Relaxed point defects in AgCuIn2S4 (I-4)

Each is one defect in a periodic cell, named by the atoms that it adds and removes. Nearby atoms may have rearranged, and its site needn't be the most stable one. Unless it was free, the lattice is the bulk crystal's, which may come from another functional.

One S vacancy (Ag6Cu6In12S23, charge +2), loosely relaxed in r2SCAN:
47
Lattice="2.8356 -8.5067 -5.6808 2.8356 8.5067 -5.6808 8.5067 -2.8356 5.6808" pbc="T T T"
Cu 5.769 -2.864 -8.567
S 4.459 -1.366 -7.367
S 6.992 -4.206 -7.194
S 4.272 4.121 -7.232
S 10.054 -1.525 -7.111
In 5.598 5.575 -5.789
In 5.656 -5.68 -5.719
Ag 8.415 -2.838 -5.662
Ag 2.989 -2.658 -5.744
In 5.145 -0.425 -5.261
S 4.265 -4.273 -4.212
S 9.881 -4.297 -4.202
S 12.851 -1.313 -4.243
S 9.834 1.23 -4.171
S 7.048 4.377 -4.154
S 4.256 6.989 -4.218
S 7.199 -6.822 -4.111
S 7.094 -1.33 -4.122
S 4.081 1.414 -4.14
In 6.274 -8.93 -3.368
Cu 2.528 -5.269 -3.264
In 11.31 -2.74 -2.9
In 11.289 2.806 -2.875
Cu 8.677 -5.63 -2.788
Cu 2.829 -0.018 -2.825
Cu 8.409 0.017 -2.8
In 5.679 2.804 -2.795
Cu 8.488 5.663 -2.839
In 5.732 -2.908 -2.724
S 9.934 -6.996 -1.468
S 7.256 -4.376 -1.469
S 4.145 -1.404 -1.502
S 9.757 -1.366 -1.543
S 1.509 1.341 -1.494
S 9.804 4.278 -1.535
S 7.127 1.329 -1.438
In 8.546 -8.452 -0.042
In 8.528 -2.833 0.032
Ag 11.2 0.005 -0.037
In 8.493 2.837 0.002
Ag 11.338 5.609 -0.042
Ag 5.542 -0.029 0.098
Ag 5.972 -5.356 0.372
S 9.982 -4.185 1.521
S 7.047 -1.515 1.534
S 9.989 1.562 1.52
In 8.549 0.008 2.836

One S vacancy (Ag6Cu6In12S23, charge -2), loosely relaxed in r2SCAN:
47
Lattice="2.8356 -8.5067 -5.6808 2.8356 8.5067 -5.6808 8.5067 -2.8356 5.6808" pbc="T T T"
Cu 5.673 -2.716 -8.496
S 9.992 -1.402 -7.34
S 7.03 -4.136 -7.199
S 4.302 4.168 -7.168
S 4.556 -1.252 -7.081
Ag 8.056 2.248 -6.045
Ag 2.966 -2.719 -5.78
In 11.297 -0.07 -5.767
In 5.783 -5.688 -5.719
Ag 8.615 -2.737 -5.697
Ag 2.871 8.39 -5.687
In 6.052 0.448 -5.599
Ag 2.856 2.75 -5.576
In 5.649 5.652 -5.6
S 7.312 -6.946 -4.301
S 7.188 4.216 -4.266
S 4.256 -4.346 -4.246
S 12.821 -1.325 -4.218
S 9.818 1.27 -4.246
S 9.924 -4.301 -4.1
S 7.147 -1.402 -4.092
S 4.273 7.018 -4.133
S 4.143 1.258 -4.01
Cu 2.57 -5.336 -3.156
In 11.271 2.756 -2.875
Cu 8.431 5.648 -2.907
Cu 8.492 -5.646 -2.818
In 5.709 -2.901 -2.81
In 11.439 -2.829 -2.754
Cu 2.757 -0.083 -2.772
Cu 8.516 -0.042 -2.822
In 5.65 2.832 -2.845
In 5.412 -7.987 -2.707
S 9.865 -7.021 -1.483
S 4.132 -1.462 -1.501
S 9.815 -1.42 -1.452
S 1.497 1.382 -1.479
S 7.221 1.378 -1.507
S 9.796 4.286 -1.541
S 7.064 -4.49 -1.383
Ag 5.702 -0.098 -0.055
In 8.474 -2.949 -0.003
In 8.493 2.852 0.031
S 9.964 -4.23 1.531
S 7.077 -1.556 1.516
S 9.998 1.566 1.548
In 8.52 0.014 2.833

One S vacancy (Ag6Cu6In12S23, charge +1, atomic moments summing to 0.7 μB), loosely relaxed in r2SCAN:
47
Lattice="2.8356 -8.5067 -5.6808 2.8356 8.5067 -5.6808 8.5067 -2.8356 5.6808" pbc="T T T"
Cu 5.72 -2.905 -8.61
S 4.459 -1.381 -7.377
S 6.962 -4.204 -7.208
S 4.287 4.16 -7.229
S 10.065 -1.554 -7.005
In 5.558 5.658 -5.756
In 5.699 -5.703 -5.683
Ag 2.994 -2.638 -5.732
Ag 8.381 -2.862 -5.648
In 5.055 -0.51 -5.198
S 4.27 -4.266 -4.223
S 9.886 -4.294 -4.177
S 12.886 -1.299 -4.22
S 9.842 1.237 -4.172
S 4.074 1.436 -4.167
S 7.036 4.394 -4.155
S 4.163 6.983 -4.196
S 7.192 -6.785 -4.076
S 7.077 -1.334 -4.112
In 6.495 -9.163 -3.542
Cu 2.531 -5.232 -3.263
In 11.337 -2.737 -2.905
In 11.276 2.812 -2.868
Cu 8.674 -5.629 -2.779
Cu 2.849 -0.009 -2.842
Cu 8.413 0.016 -2.818
In 5.664 2.824 -2.809
Cu 8.478 5.687 -2.827
In 5.744 -2.935 -2.712
S 9.756 -1.372 -1.559
S 4.158 -1.414 -1.54
S 1.53 1.347 -1.486
S 7.14 1.353 -1.472
S 9.793 4.28 -1.539
S 9.941 -6.988 -1.445
S 7.273 -4.374 -1.44
Ag 11.203 0.017 -0.078
Ag 11.339 5.614 -0.058
In 8.557 -8.473 -0.03
In 8.525 -2.806 0.047
Ag 5.567 0.042 0.045
In 8.474 2.854 0.004
Ag 5.963 -5.342 0.394
S 9.97 -4.176 1.527
S 7.041 -1.495 1.536
S 9.947 1.527 1.493
In 8.544 -0.002 2.86

One S vacancy (Ag6Cu6In12S23, charge -1, atomic moments summing to 0.7 μB), loosely relaxed in r2SCAN:
47
Lattice="2.8356 -8.5067 -5.6808 2.8356 8.5067 -5.6808 8.5067 -2.8356 5.6808" pbc="T T T"
Cu 5.698 -2.748 -8.482
In 8.374 0.322 -8.261
S 10.047 -1.463 -7.284
S 7.029 -4.17 -7.178
S 4.544 -1.274 -7.109
S 4.286 4.216 -7.132
Ag 8.052 2.239 -6.103
Ag 2.95 -2.73 -5.786
In 5.743 -5.706 -5.704
Ag 8.59 -2.767 -5.679
In 11.33 -0.049 -5.73
In 6.035 0.367 -5.703
Ag 2.893 8.422 -5.671
Ag 2.822 2.754 -5.587
In 5.668 5.7 -5.606
S 7.184 4.195 -4.308
S 7.204 -6.986 -4.202
S 4.246 -4.337 -4.234
S 12.842 -1.305 -4.181
S 9.819 1.294 -4.247
S 9.915 -4.322 -4.095
S 7.152 -1.36 -4.125
S 4.217 1.269 -4.103
S 4.289 7.048 -4.082
Cu 2.531 -5.263 -3.142
In 11.273 2.793 -2.873
Cu 8.452 5.594 -2.924
Cu 8.487 -5.658 -2.824
In 5.694 -2.858 -2.83
In 11.413 -2.821 -2.761
Cu 2.803 -0.039 -2.832
Cu 8.513 -0.017 -2.827
In 5.661 2.834 -2.843
S 9.863 -7.03 -1.491
S 4.134 -1.411 -1.512
S 9.792 -1.416 -1.462
S 1.513 1.367 -1.511
S 7.209 1.38 -1.49
S 9.806 4.303 -1.517
S 7.043 -4.47 -1.423
In 8.452 -2.947 -0.013
Ag 5.677 -0.043 -0.018
In 8.503 2.849 0.038
S 9.964 -4.21 1.512
S 7.055 -1.554 1.503
S 10.002 1.562 1.558
In 8.514 0 2.821

One In vacancy (Ag6Cu6In11S24, charge -3), loosely relaxed in r2SCAN:
47
Lattice="2.8356 -8.5067 -5.6808 2.8356 8.5067 -5.6808 8.5067 -2.8356 5.6808" pbc="T T T"
Cu 5.732 -2.866 -8.458
In 8.482 0.004 -8.518
Cu 5.652 2.832 -8.49
S 7.049 -4.286 -7.311
S 4.391 -1.454 -7.192
S 10.037 -1.462 -7.195
S 6.978 1.455 -7.159
S 4.342 4.221 -7.162
In 5.77 -5.569 -5.773
Ag 8.395 -2.903 -5.776
Ag 2.884 -2.83 -5.671
Ag 2.833 8.495 -5.673
In 5.567 0.089 -5.564
Ag 2.888 2.757 -5.599
Ag 8.435 2.926 -5.611
In 5.781 5.577 -5.579
S 7.12 -6.992 -4.172
S 9.89 -4.347 -4.213
S 7.147 -1.325 -4.187
S 12.788 -1.318 -4.159
S 9.879 1.308 -4.173
S 4.214 6.985 -4.173
S 4.223 -4.384 -4.149
S 4.243 1.368 -4.066
S 7.075 4.285 -4.063
Cu 8.522 -5.663 -2.871
Cu 2.853 0.032 -2.896
Cu 8.459 5.634 -2.912
In 11.339 -2.882 -2.832
In 5.66 -2.8 -2.846
Cu 8.479 0.027 -2.79
In 11.321 2.836 -2.81
S 7.133 1.401 -1.619
S 9.852 -7.041 -1.521
S 7.187 -4.305 -1.521
S 4.114 -1.385 -1.502
S 9.832 -1.381 -1.52
S 1.512 1.373 -1.487
S 9.808 4.309 -1.494
Ag 5.729 0.061 -0.083
In 8.41 2.714 -0.11
In 8.504 -8.498 -0.012
In 8.497 -2.829 -0.005
S 9.953 -4.163 1.516
S 7.049 -1.51 1.523
S 9.976 1.574 1.493
In 8.573 0.007 2.799

One In vacancy (Ag6Cu6In11S24, charge -2, atomic moments summing to 0.8 μB), loosely relaxed in r2SCAN:
47
Lattice="2.8356 -8.5067 -5.6808 2.8356 8.5067 -5.6808 8.5067 -2.8356 5.6808" pbc="T T T"
In 8.488 0.004 -8.525
Cu 5.653 2.836 -8.497
Cu 5.721 -2.862 -8.449
S 7.032 -4.218 -7.249
S 4.384 -1.455 -7.193
S 10.043 -1.463 -7.203
S 6.987 1.463 -7.169
S 4.344 4.205 -7.156
In 5.754 -5.591 -5.756
Ag 8.426 -2.867 -5.743
Ag 2.877 -2.829 -5.661
Ag 2.834 8.493 -5.68
In 5.573 0.109 -5.587
Ag 2.888 2.748 -5.585
Ag 8.435 2.931 -5.615
In 5.779 5.57 -5.587
S 7.129 -6.995 -4.18
S 4.222 -4.381 -4.153
S 9.888 -4.355 -4.217
S 7.139 -1.316 -4.198
S 12.796 -1.319 -4.166
S 9.885 1.312 -4.18
S 4.217 6.981 -4.177
S 4.255 1.367 -4.053
S 7.055 4.262 -4.055
Cu 8.517 -5.664 -2.873
In 11.339 -2.875 -2.852
Cu 2.859 0.029 -2.902
Cu 8.442 5.617 -2.938
In 5.66 -2.805 -2.844
Cu 8.477 0.013 -2.808
In 11.332 2.829 -2.803
S 7.141 1.363 -1.61
S 9.851 -7.03 -1.52
S 7.188 -4.302 -1.523
S 4.114 -1.384 -1.508
S 9.836 -1.369 -1.518
S 1.52 1.373 -1.498
S 9.805 4.304 -1.502
Ag 5.727 0.041 -0.073
In 8.42 2.72 -0.109
In 8.515 -8.498 -0.017
In 8.49 -2.828 -0.003
S 9.947 -4.162 1.512
S 7.038 -1.506 1.525
S 9.977 1.567 1.496
In 8.559 0.011 2.812

One interstitial S atom (Ag6Cu6In12S25, charge -2), loosely relaxed in r2SCAN:
49
Lattice="2.8356 -8.5067 -5.6808 2.8356 8.5067 -5.6808 8.5067 -2.8356 5.6808" pbc="T T T"
Cu 5.864 -2.739 -8.439
S 4.242 4.471 -7.36
S 4.464 -1.369 -7.241
S 6.968 1.595 -7.197
S 7.069 -4.162 -7.08
S 9.997 -1.377 -7.076
Ag 3.041 -2.943 -5.869
In 5.722 -5.704 -5.687
In 5.672 0.102 -5.677
Ag 8.671 -2.941 -5.552
S 4.069 1.43 -4.352
S 7.182 -1.269 -4.263
S 4.279 -4.353 -4.182
S 12.852 -1.255 -4.192
S 9.918 1.53 -4.189
S 7.058 4.508 -4.233
S 4.274 7.084 -4.154
S 7.173 -6.92 -4.073
S 9.954 -4.497 -4.096
In 5.507 2.985 -3.056
Cu 2.806 0.027 -2.993
Cu 8.521 0.15 -2.963
In 5.765 -2.809 -2.907
In 11.388 -2.847 -2.925
In 5.685 -8.429 -2.782
Cu 2.77 -5.517 -2.841
Cu 8.551 -5.644 -2.704
Cu 8.271 5.427 -2.443
S 7.015 1.521 -1.892
S 4.142 -1.368 -1.677
S 9.867 -1.298 -1.713
S 9.906 -7.132 -1.534
S 7.262 -4.165 -1.478
S 1.598 1.218 -1.404
S 9.554 3.975 -1.098
Ag 5.315 0.301 -0.33
Ag 11.221 0.256 -0.195
In 2.788 -2.731 -0.114
Ag 5.657 -5.507 -0.035
In 8.569 -2.591 0.036
Ag 11.196 5.525 -0.021
In 8.524 -8.38 0.073
In 8.414 2.245 0.234
S 7.597 -0.146 0.612
S 10.237 -4.166 1.194
S 10.243 1.468 1.822
S 7.443 -2.726 2.267
In 8.396 -5.122 2.718
In 8.568 -0.23 2.858

One interstitial S atom (Ag6Cu6In12S25, charge -1, atomic moments summing to 0.8 μB), loosely relaxed in r2SCAN:
49
Lattice="2.8356 -8.5067 -5.6808 2.8356 8.5067 -5.6808 8.5067 -2.8356 5.6808" pbc="T T T"
Cu 5.834 -2.766 -8.449
S 4.26 4.437 -7.325
S 4.45 -1.393 -7.233
S 6.969 1.6 -7.204
S 7.061 -4.16 -7.095
S 9.973 -1.366 -7.077
Ag 2.985 -2.907 -5.836
In 5.711 -5.673 -5.67
In 5.68 0.099 -5.7
Ag 8.645 -2.918 -5.554
S 7.168 -1.272 -4.261
S 4.116 1.433 -4.327
S 4.26 -4.328 -4.182
S 12.861 -1.253 -4.2
S 9.926 1.519 -4.185
S 7.062 4.475 -4.22
S 7.168 -6.907 -4.081
S 9.949 -4.498 -4.141
S 4.26 7.073 -4.15
In 11.411 -2.866 -2.952
Cu 2.833 0.049 -2.992
Cu 8.557 0.092 -2.983
In 5.538 2.966 -3.002
In 5.744 -2.794 -2.9
In 5.669 -8.418 -2.8
Cu 2.775 -5.521 -2.843
Cu 8.554 -5.621 -2.718
Cu 8.266 5.423 -2.43
S 7.078 1.463 -1.855
S 4.129 -1.353 -1.658
S 9.9 -1.335 -1.721
S 9.885 -7.103 -1.534
S 7.239 -4.179 -1.482
S 1.612 1.269 -1.427
S 9.615 4.029 -1.147
Ag 5.317 0.31 -0.308
Ag 11.231 0.202 -0.187
In 2.793 -2.736 -0.091
Ag 5.664 -5.537 -0.023
In 8.559 -2.625 -0.009
Ag 11.258 5.579 -0.031
In 8.528 -8.392 0.067
In 8.403 2.274 0.18
S 7.581 -0.267 0.602
S 10.186 -4.132 1.248
S 10.2 1.498 1.752
S 7.383 -2.62 2.313
In 8.439 -5.2 2.741
In 8.56 -0.17 2.879

One interstitial Ag atom (Ag7Cu6In12S24, charge +1), loosely relaxed in r2SCAN:
49
Lattice="2.8356 -8.5067 -5.6808 2.8356 8.5067 -5.6808 8.5067 -2.8356 5.6808" pbc="T T T"
Ag 5.676 -0.019 -11.328
Cu 5.626 -2.775 -8.553
Cu 5.693 2.818 -8.482
In 8.457 -0.104 -8.423
S 6.929 -4.235 -7.215
S 4.366 -1.477 -7.151
S 10.047 -1.521 -7.154
S 6.995 1.45 -7.153
S 4.376 4.191 -7.176
In 5.484 -5.675 -5.663
In 5.699 -0.029 -5.651
In 11.356 -0.015 -5.674
Ag 2.897 2.818 -5.665
Ag 8.517 -2.86 -5.646
S 12.853 -1.299 -4.163
S 4.209 1.27 -4.154
S 9.899 1.313 -4.172
S 7.183 4.369 -4.191
S 4.21 6.96 -4.169
S 6.988 -6.996 -4.086
S 10.049 -4.351 -4.095
S 4.143 -4.31 -4.13
S 7.166 -1.339 -4.146
In 5.699 2.829 -2.977
Cu 8.525 -5.662 -2.863
Cu 8.597 -0.076 -2.89
In 5.673 -2.834 -2.825
In 11.431 -2.748 -2.753
Cu 2.822 -0.012 -2.827
S 9.803 -7.057 -1.533
S 7.206 -4.304 -1.526
S 4.156 -1.351 -1.508
S 9.847 -1.351 -1.461
S 1.476 1.335 -1.528
S 7.283 1.371 -1.538
S 9.884 4.321 -1.543
Ag 5.689 2.802 -0.054
Ag 5.713 -5.679 -0.016
Ag 11.293 -5.69 -0.035
In 8.511 -2.853 -0.001
In 2.855 -2.834 -0.011
In 8.71 2.834 0.009
Ag 5.628 -0.021 0.055
S 9.99 -4.148 1.506
S 7.026 -1.536 1.497
S 10.032 1.459 1.553
In 8.554 -5.689 2.823
Cu 5.687 -2.842 2.845
In 8.478 -0.021 2.827

One interstitial Cu atom (Ag6Cu7In12S24, charge +1), loosely relaxed in r2SCAN:
49
Lattice="2.8356 -8.5067 -5.6808 2.8356 8.5067 -5.6808 8.5067 -2.8356 5.6808" pbc="T T T"
Ag 5.663 -0.03 -11.337
Cu 5.624 -2.836 -8.523
In 8.494 -0.015 -8.529
S 6.93 -4.213 -7.195
S 10.039 -1.491 -7.22
S 4.326 -1.379 -7.219
S 6.964 1.456 -7.21
S 4.332 4.194 -7.188
Ag 8.391 -2.739 -5.792
In 5.65 -5.71 -5.684
In 11.275 -0.003 -5.67
Ag 2.871 2.786 -5.712
In 5.658 5.661 -5.685
In 5.693 0.032 -5.633
S 7.133 -7.011 -4.184
S 4.187 -4.365 -4.2
S 9.925 -4.302 -4.201
S 12.835 -1.261 -4.211
S 4.168 1.305 -4.158
S 9.833 1.319 -4.166
S 7.115 4.326 -4.182
S 4.189 6.958 -4.158
S 7.132 -1.327 -4.146
Cu 8.54 -5.69 -2.908
In 5.664 -2.881 -2.854
Cu 2.839 -0.068 -2.87
In 5.623 2.85 -2.856
Cu 8.497 5.615 -2.863
Cu 2.834 -5.644 -2.838
Cu 11.284 -5.62 -2.821
In 11.337 -2.652 -2.847
Cu 8.472 0.014 -2.83
S 9.832 -7.154 -1.582
S 7.2 -4.373 -1.565
S 4.149 -1.413 -1.531
S 9.764 -1.333 -1.477
S 1.546 1.272 -1.509
S 7.122 1.352 -1.53
S 9.853 4.307 -1.538
Ag 11.332 -5.716 -0.078
In 8.491 2.829 -0.129
Ag 5.646 -5.676 -0.035
In 8.489 -2.916 -0.041
Ag 5.63 -0.041 -0.016
S 6.994 -1.607 1.443
S 9.986 -4.193 1.466
S 9.871 1.504 1.538
In 8.517 -5.69 2.808
In 8.496 -0.222 2.809

One interstitial In atom (Ag6Cu6In13S24, charge +3), loosely relaxed in r2SCAN:
49
Lattice="2.8356 -8.5067 -5.6808 2.8356 8.5067 -5.6808 8.5067 -2.8356 5.6808" pbc="T T T"
Cu 5.524 2.868 -8.63
Cu 5.809 -2.768 -8.523
In 8.292 0.404 -8.096
S 4.068 4.085 -7.343
S 4.407 -1.47 -7.224
S 9.942 -1.328 -7.184
S 7.019 -4.17 -7.142
S 6.664 1.716 -6.97
In 5.414 5.387 -5.895
In 5.673 -5.653 -5.677
Ag 2.91 -2.823 -5.685
Ag 8.51 -2.804 -5.64
In 5.528 -0.04 -5.559
Ag 3.021 8.386 -5.611
S 9.863 1.269 -4.265
S 9.859 -4.349 -4.18
S 12.847 -1.418 -4.241
S 7.086 4.401 -4.234
S 7.11 -7.058 -4.071
S 4.215 -4.374 -4.125
S 7.12 -1.306 -4.149
S 4.487 7.033 -4.085
S 4.142 1.311 -4.037
In 11.355 -2.857 -2.851
Cu 8.564 -0.049 -2.895
Cu 8.537 -5.687 -2.837
In 5.725 -2.878 -2.838
In 5.638 2.854 -2.798
Cu 8.54 5.644 -2.813
Cu 2.791 -0.023 -2.727
S 7.364 1.491 -1.646
S 9.885 -6.998 -1.52
S 7.216 -4.343 -1.5
S 9.839 -1.378 -1.538
S 1.506 1.391 -1.462
S 9.859 4.38 -1.484
S 4.105 -1.434 -1.414
Ag 6.068 -0.028 -0.316
In 8.645 -8.48 0.004
Ag 5.709 -5.659 -0.001
In 8.616 -2.899 -0.047
In 8.55 2.898 0.035
Ag 11.272 -0.104 0.099
In 4.341 -1.237 1.393
S 10.027 -4.173 1.539
S 7.161 -1.488 1.506
S 10.074 1.612 1.506
In 8.374 -5.611 2.711
In 8.632 0.112 2.861

One interstitial In atom (Ag6Cu6In13S24, charge +1), loosely relaxed in r2SCAN:
49
Lattice="2.8356 -8.5067 -5.6808 2.8356 8.5067 -5.6808 8.5067 -2.8356 5.6808" pbc="T T T"
Cu 5.724 -2.85 -8.478
Cu 5.665 2.856 -8.502
In 8.325 -0.107 -8.448
S 10.041 -1.46 -7.254
S 4.411 -1.434 -7.193
S 4.352 4.213 -7.197
S 7.014 -4.198 -7.132
S 6.905 1.46 -7.135
In 5.509 -5.617 -5.774
Ag 8.554 -2.797 -5.7
Ag 14.143 -2.827 -5.694
Ag 2.884 -2.668 -5.661
In 11.312 -0.013 -5.688
Ag 8.485 2.765 -5.669
Ag 2.884 2.882 -5.657
In 5.655 -0.004 -5.593
S 4.105 -4.318 -4.199
S 7.151 -1.367 -4.153
S 12.857 -1.262 -4.201
S 9.866 1.275 -4.171
S 7.122 4.359 -4.228
S 4.143 6.95 -4.217
S 9.99 -4.173 -4.119
S 4.16 1.312 -4.138
S 6.654 -6.806 -3.954
In 5.69 -2.953 -2.903
In 5.615 2.892 -2.913
Cu 8.467 5.603 -2.874
In 11.464 -2.69 -2.766
Cu 8.513 -0.094 -2.834
Cu 2.835 -0.014 -2.824
In 11.305 2.802 -2.836
Cu 9.009 -5.255 -2.383
S 7.293 1.515 -1.702
S 4.166 -1.419 -1.584
S 1.482 1.33 -1.556
S 9.822 4.319 -1.523
S 9.952 -7.063 -1.383
S 7.201 -4.327 -1.434
S 9.851 -1.334 -1.44
Ag 6.307 -0.574 -0.723
In 8.589 -2.892 0.02
In 2.833 -2.818 -0.03
In 8.581 2.87 0.039
In 6.208 1.357 1.297
S 7.045 -1.632 1.51
S 10.062 1.553 1.545
S 9.969 -4.179 1.577
In 8.56 -0.01 2.766

One interstitial In atom (Ag6Cu6In13S24, charge +2, atomic moments summing to 0.8 μB), loosely relaxed in r2SCAN:
49
Lattice="2.8356 -8.5067 -5.6808 2.8356 8.5067 -5.6808 8.5067 -2.8356 5.6808" pbc="T T T"
Ag 5.669 -0.013 -11.338
Cu 5.64 -2.79 -8.458
Cu 5.569 2.88 -8.488
In 8.218 0.126 -8.279
S 4.238 4.242 -7.204
S 6.96 -4.164 -7.142
S 4.325 -1.446 -7.14
S 9.945 -1.367 -7.145
S 6.799 1.612 -7.006
In 5.667 -5.688 -5.688
Ag 2.872 -2.887 -5.667
Ag 8.515 -2.848 -5.654
Ag 2.827 2.83 -5.654
In 5.525 5.64 -5.685
In 5.57 -0.007 -5.566
Ag 8.524 2.842 -5.599
S 4.177 -4.43 -4.156
S 12.827 -1.306 -4.167
S 9.855 1.292 -4.154
S 7.073 4.369 -4.186
S 9.866 -4.326 -4.124
S 7.133 -1.325 -4.148
S 4.141 1.348 -4.092
S 4.148 7.027 -4.096
S 7.038 -6.915 -3.96
In 5.718 -2.97 -2.922
Cu 8.564 -5.66 -2.775
In 11.375 -2.809 -2.844
Cu 2.81 -0.003 -2.817
Cu 8.488 -0.048 -2.798
In 5.603 2.885 -2.818
In 11.236 2.886 -2.85
Cu 8.367 5.704 -2.809
S 4.152 -1.441 -1.599
S 7.3 1.564 -1.586
S 9.858 -7.058 -1.503
S 7.198 -4.356 -1.464
S 9.854 -1.364 -1.498
S 1.523 1.347 -1.479
S 9.775 4.413 -1.516
Ag 6.509 -0.621 -0.909
In 8.68 -2.97 -0.054
In 8.536 -8.477 0.038
In 8.538 2.934 0.06
In 4.749 -0.854 1.169
S 7.266 -1.541 1.505
S 10.025 1.585 1.507
S 10.025 -4.226 1.558
In 8.631 0.084 2.877

S in place of one Ag atom (Ag5Cu6In12S25, charge +1), loosely relaxed in r2SCAN:
48
Lattice="2.8356 -8.5067 -5.6808 2.8356 8.5067 -5.6808 8.5067 -2.8356 5.6808" pbc="T T T"
Cu 5.654 -2.842 -8.525
In 8.458 0.011 -8.543
Cu 5.618 2.868 -8.472
S 10.015 -1.48 -7.251
S 7.01 -4.176 -7.217
S 4.323 -1.483 -7.197
S 6.946 1.46 -7.189
S 4.274 4.182 -7.188
Ag 2.835 -2.843 -5.657
Ag 8.531 -2.809 -5.682
In 5.636 -0.02 -5.68
Ag 8.526 2.789 -5.693
In 5.654 5.59 -5.715
In 5.768 -5.559 -5.585
S 3.469 -7.935 -5.522
S 7.156 -7.006 -4.159
S 9.858 -4.385 -4.205
S 7.123 -1.32 -4.181
S 12.835 -1.245 -4.175
S 4.154 1.296 -4.159
S 9.861 1.257 -4.186
S 7.122 4.299 -4.194
S 4.194 6.9 -4.157
S 4.197 -4.34 -4.131
In 11.35 -2.88 -2.91
In 5.66 2.798 -2.853
Cu 8.504 -5.67 -2.837
In 5.678 -2.816 -2.825
Cu 2.827 -0.058 -2.841
Cu 8.487 -0.012 -2.836
In 11.257 2.832 -2.84
Cu 8.479 5.569 -2.837
S 9.84 -1.394 -1.571
S 9.827 -7.026 -1.509
S 7.182 -4.316 -1.516
S 4.132 -1.389 -1.477
S 7.148 1.316 -1.515
S 1.604 1.442 -1.515
S 9.808 4.289 -1.492
In 8.47 -8.519 -0.065
In 8.49 2.818 -0.062
In 8.544 -2.86 -0.039
Ag 5.674 -0.036 0.026
Ag 11.268 -0.035 0.019
S 9.945 -4.18 1.529
S 7.012 -1.614 1.491
S 9.926 1.494 1.522
In 8.361 0.013 2.731

S in place of one Cu atom (Ag6Cu5In12S25, charge +1), loosely relaxed in r2SCAN:
48
Lattice="2.8356 -8.5067 -5.6808 2.8356 8.5067 -5.6808 8.5067 -2.8356 5.6808" pbc="T T T"
Cu 5.764 -2.862 -8.55
S 7.09 -4.236 -7.261
S 4.451 -1.52 -7.209
S 10.035 -1.494 -7.196
S 7.027 1.357 -7.237
S 3.986 4.22 -7.111
Ag 8.468 2.744 -5.775
In 5.806 -5.704 -5.733
Ag 8.51 -2.858 -5.703
In 5.807 -0.078 -5.686
Ag 2.84 -8.421 -5.59
Ag 2.761 2.625 -5.433
S 4.457 -4.145 -4.427
S 7.196 -7.031 -4.179
S 9.886 -4.35 -4.151
S 7.209 4.306 -4.189
S 4.233 6.949 -4.24
S 7.266 -1.323 -4.126
S 12.67 -1.216 -4.1
S 4.313 1.199 -4.141
S 9.827 1.348 -4.133
S 2.172 -5.107 -3.133
In 5.698 -8.548 -2.869
Cu 8.52 -5.682 -2.858
In 5.754 2.771 -2.856
In 5.792 -2.843 -2.849
Cu 2.837 -0.011 -2.826
Cu 8.558 -0.004 -2.774
Cu 8.495 5.67 -2.847
In 11.318 -2.961 -2.691
S 4.135 -1.46 -1.565
S 9.842 -7.032 -1.513
S 7.219 -4.344 -1.487
S 9.855 -1.395 -1.465
S 7.232 1.327 -1.462
S 1.541 1.351 -1.486
S 9.77 4.418 -1.393
In 8.386 -8.392 -0.072
Ag 11.286 -5.574 -0.061
Ag 5.635 -0.085 -0.058
In 2.912 -2.891 0.013
In 8.481 -2.841 0.012
In 8.511 2.809 0.047
S 9.964 -4.143 1.529
S 7.035 -1.523 1.523
S 9.993 1.51 1.553
In 8.325 -5.486 2.781
In 8.517 -0.027 2.863

S in place of one In atom (Ag6Cu6In11S25, charge +1), loosely relaxed in r2SCAN:
48
Lattice="2.8356 -8.5067 -5.6808 2.8356 8.5067 -5.6808 8.5067 -2.8356 5.6808" pbc="T T T"
Cu 5.727 -2.869 -8.472
S 6.857 1.344 -7.411
S 4.532 -1.267 -7.314
S 10.056 -1.505 -7.198
S 4.29 4.151 -7.198
S 7.046 -4.175 -7.111
S 5.704 0.08 -6.211
In 5.692 -5.642 -5.654
Ag 2.991 -2.709 -5.73
Ag 8.337 2.71 -5.733
In 5.666 5.572 -5.7
Ag 8.485 -2.756 -5.565
Ag 2.925 2.783 -5.548
S 12.797 -1.276 -4.251
S 4.231 -4.305 -4.16
S 9.836 1.284 -4.203
S 7.097 4.277 -4.152
S 4.208 6.936 -4.21
S 7.167 -6.968 -4.14
S 9.893 -4.347 -4.125
S 7.206 -1.306 -4.047
S 4.077 1.25 -4.014
In 5.769 -8.632 -2.963
Cu 2.79 -5.601 -2.915
In 11.276 -2.696 -2.916
In 11.312 2.802 -2.881
Cu 8.507 5.61 -2.867
Cu 8.509 -5.635 -2.785
In 5.732 -2.791 -2.819
Cu 8.498 -0.027 -2.752
In 5.59 2.757 -2.833
Cu 2.766 -0.009 -2.711
S 9.906 -6.957 -1.498
S 4.128 -1.406 -1.463
S 7.187 1.38 -1.454
S 9.836 4.286 -1.523
S 7.124 -4.379 -1.438
S 9.835 -1.351 -1.419
S 1.481 1.397 -1.443
In 8.505 -8.439 -0.079
In 8.478 -2.889 0.018
Ag 5.66 -0.018 -0.002
In 8.52 2.852 0.017
Ag 11.328 5.634 0.013
S 9.982 -4.18 1.52
S 7.039 -1.53 1.524
S 10 1.559 1.555
In 8.514 0.004 2.823
